Relaxed structures: amorphous Ge20Ga12Te68

A learned potential made each cell by melting and quenching, and set its density. DFT then relaxed only the atoms.

A cell of the glass (Ga10Ge16Te55), relaxed in r2SCAN-D3:
81
Lattice="14.0556 0 0 0 14.0556 0 0 0 14.0556" pbc="T T T"
Te 9.941 0.299 0.035
Ga 12.987 5.285 0.572
Te 12.886 8.02 0.734
Te 9.719 9.892 0.674
Ge 7.526 0.175 0.944
Ge 7.305 10.866 0.874
Te 5.408 9.119 1.095
Ge 7.359 5.454 1.317
Ge 0.308 12.492 1.554
Te 3.144 5.335 1.76
Te 2.902 11.895 1.811
Te 13.888 0.946 2.301
Te 6.078 2.056 2.297
Te 9.675 5.276 2.438
Te 2.414 1.731 2.754
Te 10.594 11.774 2.754
Ge 5.543 4.933 2.914
Te 7.3 12.499 2.917
Te 13.414 4.731 3.114
Te 10.358 1.388 3.329
Ge 13.215 7.295 3.319
Te 13.188 10.956 3.287
Ge 3.754 13.705 3.781
Ge 2.87 6.277 4.148
Ga 7.962 2.049 4.214
Te 5.345 7.016 4.531
Te 1.284 8.286 4.54
Te 8.986 8.101 5.087
Te 5.775 10.653 5.298
Te 8.066 4.413 5.36
Te 11.746 8.251 5.389
Te 4.271 2.704 5.715
Te 2.027 13.079 5.848
Te 13.505 0.853 5.949
Te 7.106 0.416 6.039
Te 10.906 2.083 6
Te 2.2 4.547 6.015
Ga 8.096 10.128 6.482
Te 10.276 11.785 6.517
Ge 6.089 4.146 7.146
Ga 9.42 0.199 7.287
Ga 3.363 0.604 7.405
Te 2.714 9.843 7.847
Ge 5.022 11.034 7.757
Te 5.813 6.725 8.033
Ge 13.596 1.966 8.368
Te 12.493 4.317 8.676
Te 12.046 8.391 8.672
Ge 11.346 10.926 8.822
Te 5.196 13.435 8.781
Te 7.055 9.899 8.938
Te 13.671 12.141 8.917
Te 9.753 3.586 9.038
Ga 3.474 7.727 9.102
Te 2.079 2.107 9.214
Te 1.515 6.099 9.228
Te 6.509 2.981 9.478
Ge 10.065 0.097 9.797
Ge 12.556 0.263 9.8
Ga 6.694 5.506 10.247
Te 9.163 6.058 10.787
Te 10.056 11.761 10.939
Ga 1.993 0.529 11.396
Ge 0.52 10.392 11.413
Te 2.781 12.082 11.401
Ga 0.535 6.666 11.539
Te 12.318 8.085 11.538
Te 4.27 8.597 11.487
Te 9.745 1.944 11.662
Te 8.314 8.461 12.22
Te 13.481 0.66 12.319
Te 5.099 5.841 12.424
Te 0.526 4.384 12.805
Te 1.903 8.442 13.074
Te 6.426 12.687 13.091
Te 3.525 1.563 13.183
Te 13.114 11.969 13.256
Te 6.824 3.625 13.591
Ga 3.821 13.082 13.64
Ge 6.79 7.305 13.902
Te 10.614 4.471 14.039

A cell of the glass (Ga10Ge16Te55), relaxed in r2SCAN-D3:
81
Lattice="14.0556 0 0 0 14.0556 0 0 0 14.0556" pbc="T T T"
Te 13.461 5.439 0.168
Ga 1.849 6.326 0.337
Te 13.837 9.972 0.31
Te 5.309 0.326 0.44
Te 5.727 4.567 0.402
Te 5.56 8.58 1.205
Te 9.541 6.274 1.512
Te 9.142 12.819 1.58
Ge 8.166 8.527 1.744
Te 12.142 1.469 1.921
Ga 5.353 2.426 1.908
Te 3.335 12.112 2.098
Ge 5.035 6.252 2.278
Te 13.163 13.01 2.453
Ge 5.972 11.368 2.743
Te 7.995 2.878 2.799
Te 2.574 6.008 2.861
Ge 9.757 0.817 2.989
Te 1.553 10.252 3.2
Te 3.19 2.307 3.377
Te 13.438 7.368 3.65
Ge 13.388 3.248 3.69
Te 9.169 9.843 3.781
Ga 11.039 6.388 3.901
Ga 3.645 13.866 4.129
Te 6.635 6.276 4.344
Te 6.354 13.734 4.334
Te 11.073 4.004 4.858
Ge 12.708 13.462 5.005
Ge 6.991 3.789 5.144
Te 5.429 10.028 5.166
Te 10.202 0.122 5.415
Ge 2.795 10.454 5.467
Te 0.075 1.51 5.612
Te 9.631 7.811 5.59
Te 12.963 11.033 6.058
Ge 3.801 5.801 6.209
Ge 14.034 7.025 6.214
Te 2.427 12.921 6.236
Te 4.707 2.907 6.286
Ge 6.607 12.159 6.408
Te 1.226 4.702 6.533
Te 8.925 10.831 6.914
Te 2.134 8.444 7.047
Te 8.475 4.215 7.261
Te 12.272 7.085 8.129
Ge 6.075 3.839 8.347
Te 5.332 13.217 8.402
Ge 12.597 11.491 8.617
Te 4.657 5.936 8.799
Te 13.336 14.012 8.834
Te 6.499 9.806 9.121
Te 9.569 1.186 9.169
Ga 1.055 4.507 9.187
Te 10.096 11.212 9.418
Te 8.261 7.591 9.53
Te 2.503 2.395 9.737
Te 12.472 4.474 9.735
Ga 7.256 0.164 9.893
Te 0.218 10.151 10.069
Te 1.646 6.628 10.629
Ga 11.469 0.38 10.729
Te 6.196 2.569 10.695
Ge 0.748 0.928 10.873
Ge 8.806 3.382 10.875
Te 4.476 9.551 10.979
Te 11.784 8.241 11.422
Ga 13.341 6.195 11.758
Te 7.586 12.451 11.836
Te 12.825 2.338 11.893
Te 7.642 6.442 11.897
Te 4.744 12.125 12.085
Ga 13.748 11.529 12.255
Te 11.316 12.494 12.386
Te 3.514 5.351 12.581
Te 1.556 13.336 12.684
Ge 9.862 7.461 13.054
Te 9.183 2.321 13.355
Te 2.182 8.854 13.629
Ga 7.828 0.144 13.837
Te 9.149 9.84 13.805

A cell of the glass (Ga10Ge16Te55), relaxed in r2SCAN-D3:
81
Lattice="14.0556 0 0 0 14.0556 0 0 0 14.0556" pbc="T T T"
Ge 13.877 12.108 0.039
Te 7.199 7.038 0.151
Te 5.367 12.508 0.264
Te 2.59 1.881 0.61
Ga 4.049 4.075 0.581
Te 11.842 13.479 0.744
Te 8.911 10.505 0.753
Te 11.237 7.1 0.893
Te 9.387 3.209 1.422
Te 3.602 8.814 1.58
Ge 3.672 11.352 1.84
Ge 0.961 9.194 2.043
Ge 13.961 4.169 2.228
Te 1.24 12.355 2.217
Ge 10.281 5.337 2.5
Ge 6.499 13.091 2.544
Te 1.249 6.396 2.62
Ga 6.544 6.69 2.59
Te 9.01 12.484 2.639
Te 5.893 1.542 2.777
Te 1.319 2.128 3.044
Te 4.798 4.791 2.981
Te 11.987 8.902 3.704
Te 12.103 4.419 4.125
Te 5.951 8.804 4.108
Te 4.782 11.748 4.272
Te 8.449 5.744 4.354
Ga 13.405 6.788 4.423
Te 3.253 0.183 4.618
Te 9.703 1.126 4.945
Te 7.109 2.149 5.21
Te 1.683 9.911 5.286
Te 8.301 9.916 5.397
Te 12.677 12.826 5.385
Ge 13.212 10.266 5.518
Ge 0.931 13.973 6.005
Te 3.077 6.029 6.126
Ga 9 7.572 6.217
Te 0.57 2.543 6.293
Te 0.353 6.288 6.782
Te 11.287 6.941 7.434
Ge 9.504 1.112 7.566
Ge 12.261 9.347 7.631
Te 4.514 2.413 7.697
Ga 2.1 10.65 7.759
Te 10.147 10.889 7.782
Te 4.617 10.153 7.876
Ge 4.346 13.681 7.874
Te 8.556 3.49 7.992
Te 7.607 13.355 7.957
Te 12.593 3.102 8.2
Te 7.382 7.29 8.309
Te 1.596 13.208 8.43
Te 3.548 6.406 8.807
Te 11.679 0.666 8.935
Te 0.476 9.09 9.23
Ge 8.801 9.142 9.41
Ge 6.643 2.301 9.462
Ga 3.482 3.916 9.592
Ga 4.763 10.881 10.318
Ge 7.31 13.155 10.549
Te 4.675 13.556 10.694
Te 1.732 2.569 10.884
Te 5.782 4.502 10.895
Te 13.4 6.313 11.246
Te 7.298 10.546 11.169
Te 11.343 11.054 11.239
Te 10.44 8.436 11.329
Ge 1.026 10.388 11.504
Te 9.567 4.833 11.551
Te 0.765 12.963 11.813
Te 3.401 9.608 12.087
Te 8.85 0.286 12.205
Ge 0.944 4.579 12.309
Ga 11.633 5.41 12.962
Te 6.052 2.956 13.205
Te 2.914 5.942 13.222
Ga 10.098 12.208 13.23
Te 13.677 9.475 13.604
Ga 8.097 4.656 13.7
Te 13.156 3.378 13.868

A cell of the glass (Ga10Ge16Te55), relaxed in r2SCAN-D3:
81
Lattice="14.0556 0 0 0 14.0556 0 0 0 14.0556" pbc="T T T"
Te 9.606 5.351 0.015
Te 6.88 13.242 0.067
Te 3.656 1.598 0.2
Ge 4.014 12.865 0.275
Te 13.728 3.663 0.365
Ga 3.127 7.466 0.479
Te 4.265 5.24 1.015
Te 12.307 12.605 0.996
Te 0.487 7.618 1.202
Te 3.964 9.832 1.231
Ga 1.439 10.186 1.647
Ge 1.269 1.928 1.789
Ge 11.658 2.801 1.944
Te 7.31 8.938 1.885
Ga 8.777 6.706 2.127
Te 9.616 10.31 2.458
Ge 4.235 13.126 2.845
Te 10.952 7.915 3.011
Ge 0.318 6.012 3.425
Te 12.985 0.886 3.545
Te 4.559 1.605 3.481
Te 8.851 2.004 3.475
Te 1.914 3.928 3.63
Te 11.932 4.929 3.688
Te 6.579 12.196 3.651
Te 7.177 5.454 3.855
Te 1.056 10.466 4.178
Ga 6.8 0.615 4.45
Te 12.214 11.496 4.771
Ge 2.934 12.197 4.763
Ge 10.715 0.881 4.984
Te 4.412 8.422 5.011
Ge 13.547 3.161 5.239
Ge 9.242 4.077 5.462
Te 0.045 7.274 5.731
Ga 6.749 7.303 5.659
Te 9.791 12.66 5.724
Te 8.818 8.93 5.814
Te 1.978 0.011 6.318
Ga 4.22 10.768 6.322
Ga 2.44 7.603 6.68
Te 6.919 0.761 7.034
Te 11.298 2.419 6.963
Te 10.39 6.756 6.958
Te 7.046 3.524 7.241
Te 12.53 10.134 7.168
Te 6.3 11.635 7.702
Te 0.915 3.765 7.778
Te 3.077 5.49 8.073
Ga 7.684 9.44 8.135
Te 2.489 10.041 8.21
Te 6.499 6.955 8.334
Ge 1.331 12.498 8.306
Ge 12.694 5.209 8.466
Te 12.807 12.327 8.765
Ge 8.989 6.133 9.132
Te 13.715 7.546 9.289
Te 9.088 3.536 9.511
Te 9.485 10.006 9.905
Te 8.881 13.822 9.979
Te 5.273 1.626 10.47
Te 2.603 13.073 10.59
Te 11.576 4.539 10.904
Te 5.548 11.183 10.86
Ge 9.089 7.753 11.063
Te 13.126 0.464 11.235
Te 1.726 3.66 11.384
Ge 6.725 13.516 11.48
Ge 2.89 1.397 11.742
Te 6.144 3.897 11.813
Te 3.081 7.391 11.828
Ga 10.671 13.769 11.908
Te 0.197 7.213 11.983
Te 6.601 7.557 11.993
Ge 12.233 2.518 12.485
Ga 3.767 4.823 12.551
Te 10.699 7.711 13.103
Te 6.961 10.171 13.073
Te 10.623 11.512 13.171
Te 9.974 1.729 13.509
Te 0.735 12.028 14.018

A cell of the glass (Ga10Ge17Te57), relaxed in r2SCAN-D3:
84
Lattice="14.2276 0 0 0 14.2276 0 0 0 14.2276" pbc="T T T"
Ga 12.428 7.372 0.143
Te 5.914 13.641 0.468
Ge 11.245 1.377 0.921
Te 9.019 2.807 0.94
Te 4.098 7.553 0.878
Te 1.065 4.394 1.51
Te 11.176 5.509 1.617
Te 0.164 8.146 1.648
Ge 5.218 9.789 1.674
Ge 7.438 0.897 1.941
Te 3.034 11.359 1.968
Te 5.631 2.932 2.13
Te 7.478 6.966 2.236
Te 13.463 12.47 2.448
Te 10.537 9.726 2.708
Ga 13.064 4.133 2.913
Ge 13.145 9.963 2.941
Ge 4.699 13.249 3.035
Te 2.493 0.622 3.117
Te 12.479 1.572 3.219
Ga 9.854 7.212 3.214
Ga 7.094 4.726 3.436
Te 9.015 13.644 3.463
Te 2.808 4.842 3.585
Te 6.891 10.677 3.582
Te 9.234 3.327 3.998
Ge 4.031 2.419 4.271
Ge 2.447 10.549 4.492
Te 3.541 8.205 4.698
Te 13.183 5.351 5.253
Te 0.054 9.912 5.331
Ge 5.858 9.148 5.376
Te 5.924 5.099 5.847
Te 9.831 6.999 5.821
Ga 1.387 4.777 5.92
Te 10.988 11.35 5.87
Te 3.619 12.424 5.947
Ga 8.258 13.89 5.926
Ge 7.333 7.337 6.27
Te 6.211 1.194 6.409
Te 1.811 2.26 6.468
Ge 7.918 3.25 6.519
Te 11.642 2.954 6.578
Te 8.344 11.353 6.747
Te 5.142 10.627 7.456
Te 13.955 13.575 7.598
Te 9.915 0.896 7.686
Ga 13.77 1.975 7.8
Ga 11.435 12.969 7.863
Te 2.212 6.222 8.025
Te 11.822 6.192 8.692
Te 13.986 7.796 8.692
Te 6.633 7.618 8.771
Te 3.79 2.363 8.857
Te 1.903 10.609 9.022
Te 8.604 4.488 9.125
Ga 2.156 4.203 9.815
Te 8.642 9.036 10.017
Te 14.032 3.168 10.104
Te 10.567 12.31 10.245
Te 12.074 10.016 10.314
Ge 6.132 4.446 10.484
Te 14.214 13.95 10.568
Ge 0.071 11.351 10.733
Te 10.327 3.238 10.968
Te 4.093 8.41 11.027
Te 4.987 12.897 11.113
Ge 11.227 5.766 11.231
Ge 4.269 1.221 11.304
Ge 3.245 10.89 11.257
Te 6.75 2.009 11.59
Ga 9.363 7.308 11.887
Te 3.256 4.876 12.134
Te 13.492 6.05 12.438
Te 7.228 5.889 12.705
Te 1.275 10.892 13.016
Ge 5.649 8.021 13.071
Te 2.771 2.368 13.164
Te 12.852 2.394 13.379
Te 0.083 14.187 13.508
Te 10.439 8.956 13.744
Te 6.562 10.38 13.725
Ge 12.61 12.118 14.152
Te 10.291 13.439 14.154

A cell of the glass (Ga10Ge16Te55), relaxed in r2SCAN-D3:
81
Lattice="14.0556 0 0 0 14.0556 0 0 0 14.0556" pbc="T T T"
Ga 6.981 1.761 0.131
Te 0.063 6.857 0.08
Te 2.975 9.438 0.089
Te 5.234 11.022 0.245
Ge 13.24 13.35 0.478
Te 1.237 2.869 0.728
Te 7.769 13.472 0.744
Te 12.747 4.615 0.787
Te 10.208 6.16 0.989
Te 10.53 10.475 1.504
Te 6.687 3.537 2.168
Te 7.018 7.701 2.377
Te 3.719 0.064 2.533
Ge 5.885 10.05 2.615
Te 10.493 2.137 2.689
Ga 9.217 4.412 2.711
Ge 10.449 8.146 2.884
Ga 6.269 13.648 2.874
Te 13.279 13.866 3.032
Ge 2.076 3.637 3.089
Te 2.984 6.087 3.126
Te 13.274 8.313 3.297
Te 1.104 11.878 3.449
Te 3.486 9.478 3.611
Ge 6.866 1.632 4.078
Te 7.24 11.593 4.116
Te 13.756 4.033 4.233
Ge 3.136 1.758 4.397
Ge 0.708 6.449 4.352
Ge 7.559 7.343 4.926
Ga 13.834 10.279 5.044
Te 9.303 1.498 5.088
Te 8.849 5.113 5.197
Te 9.393 9.093 5.575
Te 5.184 2.496 5.859
Te 11.836 11.794 5.865
Te 1.195 0.877 5.958
Ge 4.106 8.934 6.09
Te 5.473 6.709 6.359
Te 3.646 12.57 6.53
Ga 0.529 3.307 6.699
Ge 0.829 6.739 6.774
Te 1.496 9.282 7.021
Te 12.434 6.567 7.541
Te 5.39 10.647 7.464
Te 12.147 3.726 7.737
Te 2.368 4.872 7.653
Te 8.029 0.087 8.047
Ga 8.502 3.212 7.983
Ge 10.93 11.129 8.199
Te 8.84 9.592 8.315
Te 12.517 0.636 8.944
Ga 3.551 13.258 9.01
Ge 10.336 13.308 9.231
Te 2.619 1.533 9.535
Te 12.927 10.133 9.517
Te 6.041 3.987 9.65
Te 6.239 13.509 10.046
Ga 5.005 1.776 10.545
Te 10.017 3.499 10.529
Te 1.631 7.612 10.625
Te 3.045 11.241 10.596
Te 5.481 8.345 10.686
Te 0.206 3.826 11.026
Ga 12.257 2.156 11.105
Te 11.112 6.897 11.262
Te 0.609 12.245 11.369
Te 9.049 10.429 11.5
Ge 11.478 9.474 11.639
Ge 13.664 6.27 11.66
Te 9.96 13.048 11.784
Ga 6.675 4.939 11.992
Te 7.655 7.344 12.04
Ge 3.62 7.598 12.38
Ge 2.882 3.584 12.699
Te 4.616 1.454 13.117
Te 8.648 3.491 13.053
Te 11.744 1.199 13.527
Te 4.644 5.478 13.71
Te 1.605 13.421 13.671
Te 12.724 10.657 13.861
